Relaxed structures: P63/mmc Mo2GaC(0001) on P21 HfZrO4(001) [ferroelectric hafnia (100)]

10 cells of Mo2GaC(0001) on 3 of HfZrO4(001), with [1-100] along [010]; the film is strained by −0.7% and −4.1% in the plane and +3.5% along its normal. The learned potential PET-MAD placed the film on the substrate, for up to three pairs of terminations. DFT then relaxed up to 6 Å on each side of the interface, with the rest of the substrate held and the rest of the film rigid, and the same atoms of each slab alone.

The strained slab of P63/mmc Mo2GaC(0001) alone (20 C, 20 Ga and 40 Mo atoms), relaxed in r2SCAN+rVV10:
80
Lattice="0 5.0603 0 -15.1181 0 0 0 0 25.6" pbc="T T F"
Mo -13.649 1.677 7.211
Mo -10.625 1.677 7.211
Mo -7.601 1.677 7.211
Mo -4.578 1.677 7.211
Mo -1.554 1.677 7.211
Mo -12.137 4.207 7.211
Mo -9.113 4.207 7.211
Mo -6.09 4.207 7.211
Mo -3.066 4.207 7.211
Mo -0.042 4.207 7.211
C -12.137 0.848 8.364
C -9.113 0.848 8.364
C -6.09 0.848 8.364
C -3.066 0.848 8.364
C -0.042 0.848 8.364
C -13.649 3.378 8.364
C -10.625 3.378 8.364
C -7.601 3.378 8.364
C -4.578 3.378 8.364
C -1.554 3.378 8.364
Mo -13.648 0.008 9.607
Mo -10.625 0.008 9.607
Mo -7.601 0.008 9.607
Mo -4.578 0.008 9.607
Mo -1.554 0.008 9.607
Mo -12.137 2.538 9.607
Mo -9.113 2.538 9.607
Mo -6.09 2.538 9.607
Mo -3.066 2.538 9.607
Mo -0.042 2.538 9.607
Ga -13.649 1.717 11.73
Ga -10.626 1.717 11.73
Ga -7.602 1.717 11.73
Ga -4.578 1.717 11.73
Ga -1.555 1.717 11.73
Ga -12.137 4.247 11.73
Ga -9.114 4.247 11.73
Ga -6.09 4.247 11.73
Ga -3.066 4.247 11.73
Ga -0.043 4.247 11.73
Mo -13.649 0.018 13.866
Mo -10.625 0.018 13.866
Mo -7.601 0.018 13.866
Mo -4.578 0.018 13.866
Mo -1.554 0.018 13.866
Mo -12.137 2.548 13.866
Mo -9.113 2.548 13.866
Mo -6.09 2.548 13.866
Mo -3.066 2.548 13.866
Mo -0.042 2.548 13.866
C -12.136 0.84 15.104
C -9.112 0.84 15.104
C -6.088 0.84 15.104
C -3.065 0.84 15.104
C -0.041 0.84 15.104
C -13.648 3.37 15.104
C -10.624 3.37 15.104
C -7.6 3.37 15.104
C -4.577 3.37 15.104
C -1.553 3.37 15.104
Mo -13.641 1.664 16.321
Mo -10.617 1.664 16.321
Mo -7.594 1.664 16.321
Mo -4.57 1.664 16.321
Mo -1.546 1.664 16.321
Mo -12.129 4.194 16.321
Mo -9.105 4.194 16.321
Mo -6.082 4.194 16.321
Mo -3.058 4.194 16.321
Mo -0.035 4.194 16.321
Ga -12.136 2.514 18.444
Ga -9.112 2.514 18.444
Ga -6.088 2.514 18.444
Ga -3.065 2.514 18.444
Ga -0.041 2.514 18.444
Ga -13.647 5.044 18.444
Ga -10.624 5.044 18.444
Ga -7.6 5.044 18.444
Ga -4.577 5.044 18.444
Ga -1.553 5.044 18.444

The interface (20 C, 20 Ga, 24 Hf, 40 Mo, 96 O and 24 Zr atoms), relaxed in r2SCAN+rVV10:
224
Lattice="0 5.0603 0 -15.1181 0 0 0 0 48" pbc="T T F"
O -10.112 1.251 7.218
O -5.072 1.251 7.218
O -0.033 1.251 7.218
O -12.567 3.938 7.392
O -7.528 3.938 7.392
O -2.488 3.938 7.392
Zr -11.299 2.526 8.175
Zr -6.26 2.526 8.175
Zr -1.22 2.526 8.175
Zr -13.898 0.051 8.326
Zr -8.858 0.051 8.326
Zr -3.819 0.051 8.326
O -12.832 1.614 9.028
O -7.792 1.614 9.028
O -2.753 1.614 9.028
O -10.16 3.786 9.299
O -5.121 3.786 9.299
O -0.081 3.786 9.299
O -10.202 1.265 9.822
O -5.163 1.265 9.822
O -0.124 1.265 9.822
O -12.806 4.186 10.146
O -7.767 4.186 10.146
O -2.727 4.186 10.146
Hf -13.917 2.529 10.753
Hf -8.878 2.529 10.753
Hf -3.839 2.529 10.753
Hf -11.258 0.02 11.071
Hf -6.219 0.02 11.071
Hf -1.18 0.02 11.071
O -12.291 1.747 11.647
O -7.251 1.747 11.647
O -2.212 1.747 11.647
O -14.929 3.791 12.056
O -9.89 3.791 12.056
O -4.85 3.791 12.056
O -14.936 1.266 12.373
O -9.897 1.266 12.373
O -4.858 1.266 12.373
O -12.224 4.362 12.859
O -7.185 4.362 12.859
O -2.145 4.362 12.859
Zr -11.259 2.51 13.39
Zr -6.22 2.51 13.39
Zr -1.181 2.51 13.39
Zr -13.943 5.04 13.72
Zr -8.904 5.04 13.72
Zr -3.864 5.04 13.72
O -12.979 1.832 14.25
O -7.939 1.832 14.25
O -2.9 1.832 14.25
O -10.276 3.784 14.793
O -5.237 3.784 14.793
O -0.197 3.784 14.793
O -10.285 1.252 14.963
O -5.246 1.252 14.963
O -0.206 1.252 14.963
O -12.945 4.335 15.489
O -7.906 4.335 15.489
O -2.866 4.335 15.489
Hf -13.954 2.516 16.011
Hf -8.915 2.516 16.011
Hf -3.876 2.516 16.011
Hf -11.247 5.046 16.346
Hf -6.208 5.046 16.346
Hf -1.168 5.046 16.346
O -12.256 1.805 16.868
O -7.217 1.805 16.868
O -2.177 1.805 16.868
O -14.916 3.782 17.393
O -9.877 3.782 17.393
O -4.837 3.782 17.393
O -14.925 1.254 17.563
O -9.886 1.254 17.563
O -4.846 1.254 17.563
O -12.223 4.362 18.106
O -7.183 4.362 18.106
O -2.144 4.362 18.106
Zr -11.258 2.51 18.636
Zr -6.219 2.51 18.636
Zr -1.18 2.51 18.636
Zr -13.942 5.04 18.967
Zr -8.902 5.04 18.967
Zr -3.863 5.04 18.967
O -12.977 1.832 19.497
O -7.938 1.832 19.497
O -2.899 1.832 19.497
O -10.275 3.784 20.04
O -5.236 3.784 20.04
O -0.196 3.784 20.04
O -10.284 1.252 20.21
O -5.245 1.252 20.21
O -0.205 1.252 20.21
O -12.944 4.335 20.735
O -7.905 4.335 20.735
O -2.865 4.335 20.735
Hf -13.953 2.516 21.257
Hf -8.914 2.516 21.257
Hf -3.874 2.516 21.257
Hf -11.246 5.046 21.593
Hf -6.207 5.046 21.593
Hf -1.167 5.046 21.593
O -12.255 1.805 22.115
O -7.216 1.805 22.115
O -2.176 1.805 22.115
O -14.935 3.771 22.634
O -9.881 3.796 22.586
O -4.809 3.795 22.634
O -9.885 1.261 22.809
O -14.936 1.246 22.868
O -4.858 1.255 22.884
O -12.271 4.32 23.344
O -7.174 4.317 23.317
O -2.137 4.359 23.396
Zr -11.248 2.516 23.856
Zr -1.204 2.503 23.931
Zr -6.184 2.551 23.927
Zr -8.855 0.01 24.159
Zr -13.978 4.997 24.221
Zr -3.834 0.006 24.268
O -12.869 1.69 24.789
O -7.829 1.744 24.76
O -2.881 1.813 24.8
O -10.255 3.84 25.098
O -0.155 3.704 25.301
O -5.163 3.822 25.286
O -10.19 1.285 25.452
O -0.12 1.184 25.595
O -5.213 1.29 25.666
O -7.794 4.173 25.875
O -12.98 4.278 26.037
O -2.812 4.255 26.067
Hf -13.818 2.438 26.55
Hf -8.938 2.635 26.463
Hf -11.322 0.073 26.661
Hf -3.876 2.591 26.658
Hf -6.309 0.038 26.851
Hf -1.15 5.001 26.884
O -2.278 1.566 27.309
O -11.999 1.877 27.276
O -7.797 1.344 27.421
O -10.033 3.943 27.517
O -5.559 3.369 27.924
O -14.894 3.449 28.002
Mo -5.531 1.592 29.418
Mo -2.531 1.636 29.383
Mo -14.727 1.672 29.447
Mo -11.724 1.679 29.372
Mo -4.126 4.105 29.434
Mo -8.49 1.62 29.471
Mo -6.953 4.094 29.546
Mo -13.298 4.156 29.502
Mo -10.09 4.173 29.491
Mo -1.005 4.149 29.581
C -13.147 0.839 30.602
C -10.121 0.825 30.572
C -4.034 0.801 30.593
C -2.586 3.311 30.629
C -11.644 3.351 30.579
C -7.03 0.778 30.671
C -1.066 0.817 30.69
C -8.576 3.295 30.662
C -5.528 3.298 30.74
C -14.641 3.296 30.792
Mo -10.125 2.485 31.835
Mo -11.635 5.041 31.823
Mo -13.101 2.495 31.897
Mo -7.085 2.458 31.931
Mo -4.043 2.471 31.902
Mo -1.073 2.478 31.943
Mo -14.647 5.047 31.913
Mo -8.597 5.022 31.853
Mo -5.541 5.023 31.917
Mo -2.581 5.022 31.879
Ga -14.643 1.664 34.02
Ga -11.619 1.664 34.02
Ga -8.596 1.664 34.02
Ga -5.572 1.664 34.02
Ga -2.549 1.664 34.02
Ga -13.131 4.194 34.02
Ga -10.108 4.194 34.02
Ga -7.084 4.194 34.02
Ga -4.06 4.194 34.02
Ga -1.037 4.194 34.02
Mo -13.131 2.495 36.157
Mo -10.107 2.495 36.157
Mo -7.083 2.495 36.157
Mo -4.06 2.495 36.157
Mo -1.036 2.495 36.157
Mo -14.642 5.025 36.157
Mo -11.619 5.025 36.157
Mo -8.595 5.025 36.157
Mo -5.572 5.025 36.157
Mo -2.548 5.025 36.157
C -13.13 0.787 37.395
C -10.106 0.787 37.395
C -7.082 0.787 37.395
C -4.059 0.787 37.395
C -1.035 0.787 37.395
C -14.642 3.317 37.395
C -11.618 3.317 37.395
C -8.594 3.317 37.395
C -5.571 3.317 37.395
C -2.547 3.317 37.395
Mo -14.635 1.611 38.612
Mo -11.611 1.611 38.612
Mo -8.587 1.611 38.612
Mo -5.564 1.611 38.612
Mo -2.54 1.611 38.612
Mo -13.123 4.141 38.612
Mo -10.099 4.141 38.612
Mo -7.076 4.141 38.612
Mo -4.052 4.141 38.612
Mo -1.028 4.141 38.612
Ga -13.13 2.461 40.735
Ga -10.106 2.461 40.735
Ga -7.082 2.461 40.735
Ga -4.059 2.461 40.735
Ga -1.035 2.461 40.735
Ga -14.641 4.991 40.735
Ga -11.618 4.991 40.735
Ga -8.594 4.991 40.735
Ga -5.571 4.991 40.735
Ga -2.547 4.991 40.735
